Relaxed structures from a DFT study of the reaction CH3Cl(g) → CH3* + Cl* (dissociative adsorption) at two neighbouring top atoms (bare C and bare C) on otherwise H-covered 4H-SiC(000-1)

They can include metastable forms and reference structures, such as a clean host or a free molecule. Learned potentials proposed many of the starting structures, and made any amorphous part.

A slab (C49ClH25Si48, net moment 2 μB), relaxed in r2SCAN+rVV10 with the first 36 atoms held:
123
Lattice="10.6518 0 0 -5.3259 9.2247 0 0 0 25" pbc="T T F"
H 3.551 0 6
H 8.877 0 6
H 0.888 1.538 6
H 6.213 1.538 6
H -1.775 3.075 6
H 3.551 3.075 6
H 0.888 4.612 6
H 6.213 4.612 6
H -1.775 6.15 6
H 3.551 6.15 6
H -4.438 7.687 6
H 0.888 7.687 6
Si 3.551 0 7.49
Si 8.877 0 7.49
Si 0.888 1.538 7.49
Si 6.213 1.538 7.49
Si -1.775 3.075 7.49
Si 3.551 3.075 7.49
Si 0.888 4.612 7.49
Si 6.213 4.612 7.49
Si -1.775 6.15 7.49
Si 3.551 6.15 7.49
Si -4.438 7.687 7.49
Si 0.888 7.687 7.49
C 0 0 8.117
C 5.326 0 8.117
C 2.663 1.538 8.117
C 7.989 1.538 8.117
C 0 3.075 8.117
C 5.326 3.075 8.117
C -2.663 4.612 8.117
C 2.663 4.612 8.117
C 0 6.15 8.117
C 5.326 6.15 8.117
C -2.663 7.687 8.117
C 2.663 7.687 8.117
Si 0 -0.001 10.007
Si 5.325 0 10.008
Si 2.664 1.537 10.009
Si 7.99 1.537 10.006
Si 0 3.076 10.007
Si 5.325 3.075 10.008
Si -2.663 4.612 10.007
Si 2.663 4.612 10.008
Si 5.326 6.149 10.007
Si 0 6.15 10.007
Si -2.663 7.687 10.008
Si 2.663 7.688 10.007
C 3.55 -0.001 10.644
C 8.876 0 10.642
C 0.887 1.537 10.639
C 6.215 1.538 10.64
C -1.775 3.075 10.642
C 3.55 3.076 10.644
C 0.887 4.613 10.641
C 6.214 4.612 10.641
C -1.776 6.149 10.641
C 3.55 6.151 10.641
C -4.439 7.686 10.641
C 0.888 7.687 10.641
Si 8.876 0 12.526
Si 0.882 1.537 12.522
Si 6.221 1.537 12.522
Si -1.775 3.075 12.526
Si 3.55 3.079 12.531
Si 0.885 4.615 12.525
Si 6.217 4.614 12.525
Si -1.776 6.146 12.525
Si 3.55 6.154 12.524
Si 0.891 7.686 12.525
Si 6.211 7.685 12.525
Si -1.776 9.22 12.532
C 1.768 0 13.149
C 4.447 1.537 13.137
C 1.768 3.075 13.147
C 4.442 4.621 13.148
C -0.884 7.679 13.15
C 7.102 -0.001 13.157
C 9.761 1.538 13.154
C 7.102 3.076 13.157
C -0.889 4.612 13.157
C 1.776 6.149 13.157
C -3.549 6.151 13.157
C 4.437 7.688 13.157
Si 9.76 1.538 15.045
Si 7.103 3.077 15.049
Si -0.888 4.61 15.049
Si 1.777 6.146 15.049
Si -3.548 6.152 15.049
Si 4.436 7.689 15.049
Si 1.777 9.222 15.048
Si 1.761 0.002 15.054
Si 4.453 1.536 15.054
Si 1.759 3.074 15.051
Si 4.446 4.628 15.051
Si -0.88 7.673 15.054
C 3.55 3.079 15.486
C -1.776 9.221 15.494
C 8.876 0.001 15.644
C 0.88 1.537 15.648
C -1.775 3.074 15.644
C 0.885 4.614 15.647
C 6.218 4.614 15.647
C -1.776 6.145 15.649
C 3.55 6.154 15.649
C 0.892 7.685 15.648
C 6.211 7.685 15.648
C 6.222 1.538 15.651
H 8.879 0.004 16.745
H 0.858 1.549 16.747
H -1.768 3.072 16.745
H 0.885 4.606 16.747
H 6.221 4.616 16.748
H -1.775 6.141 16.75
H 3.548 6.155 16.749
H 0.896 7.683 16.748
H 6.206 7.683 16.748
H 6.229 1.536 16.751
H 3.335 2.488 17.86
H 2.75 0.926 18.487
C 2.962 1.962 18.738
Cl 1.436 2.746 19.245
H 3.664 2.026 19.564
